Relaxed crystal structures

CuNbS2 (R3m), relaxed in PBEsol:
{"group": "R3m", "cell": {"a": 6.71, "c": 19.916}, "sites": [["Nb", "3a", 0, 0, 0.6667], ["Nb", "9b", 0.1659, -0.1659, -0.001], ["Cu", "3a", 0, 0, 0.1923], ["Cu", "9b", 0.1982, -0.1982, 0.1445], ["S", "3a", 0, 0, 0.0788], ["S", "9b", 0.5033, 0.4967, 0.0771], ["S", "3a", 0, 0, 0.9223], ["S", "9b", 0.5026, 0.4974, 0.921]]}
